Relaxed surfaces of SrN6 (P21/m)

Miller indices refer to the conventional cell with roughly a = 5.2 Å, b = 4.1 Å, c = 9.2 Å, beta = 99.0°. A slab's termination, or an adsorbate's site, needn't be the most stable one. Unless it was free, the lattice is the bulk crystal's, which may come from another functional.

A (001) slab (24 N and 4 Sr atoms), relaxed in r2SCAN+rVV10:
28
Lattice="4.0116 0 0 0 5.2685 0 0 0 32.1098" pbc="T T F"
N 3.009 0.579 7.744
N 3.009 3.506 7.742
N 3.009 4.677 7.745
Sr 1.003 2.042 8.826
N 1.003 4.677 9.867
N 3.009 2.047 10.633
N 1.003 4.672 11.037
N 3.009 2.013 11.81
N 1.003 4.666 12.215
N 3.009 1.982 12.979
Sr 3.009 4.667 14.032
N 1.003 3.143 14.945
N 1.003 1.985 15.037
N 1.003 0.815 15.153
N 3.009 4.454 16.957
N 3.009 3.284 17.073
N 3.009 2.125 17.165
Sr 1.003 0.601 18.078
N 1.003 3.286 19.131
N 3.009 0.603 19.895
N 1.003 3.256 20.3
N 3.009 0.596 21.073
N 1.003 3.221 21.477
N 3.009 0.592 22.243
Sr 3.009 3.226 23.284
N 1.003 0.592 24.364
N 1.003 1.763 24.368
N 1.003 4.689 24.366

A (001) slab (36 N and 6 Sr atoms), relaxed in r2SCAN+rVV10 with the first 16 atoms held:
42
Lattice="4.0116 0 0 0 5.2685 0 0 0 41.3657" pbc="T T F"
N 1.003 0.817 15.154
N 3.009 4.451 16.956
N 3.009 3.282 17.072
N 3.009 2.123 17.163
Sr 1.003 0.6 18.074
N 1.003 3.282 19.131
N 3.009 0.602 19.888
N 1.003 3.253 20.3
N 3.009 0.566 21.065
N 1.003 3.216 21.477
N 3.009 0.536 22.235
Sr 3.009 3.218 23.292
N 1.003 1.695 24.202
N 1.003 0.537 24.294
N 1.003 4.635 24.41
N 3.009 3.001 26.212
N 3.009 0.567 7.746
N 3.009 3.493 7.744
N 3.009 4.664 7.747
Sr 1.003 2.03 8.828
N 1.003 4.663 9.869
N 3.009 2.037 10.634
N 1.003 4.666 11.039
N 3.009 2.009 11.811
N 1.003 4.666 12.217
N 3.009 1.985 12.981
Sr 3.009 4.668 14.034
N 1.003 3.146 14.946
N 1.003 1.987 15.038
N 3.009 1.831 26.328
N 3.009 0.673 26.42
Sr 1.003 4.419 27.332
N 1.003 1.833 28.385
N 3.009 4.421 29.149
N 1.003 1.809 29.555
N 3.009 4.421 30.327
N 1.003 1.781 30.732
N 3.009 4.423 31.497
Sr 3.009 1.788 32.538
N 1.003 0.325 33.621
N 1.003 3.252 33.62
N 1.003 4.423 33.619
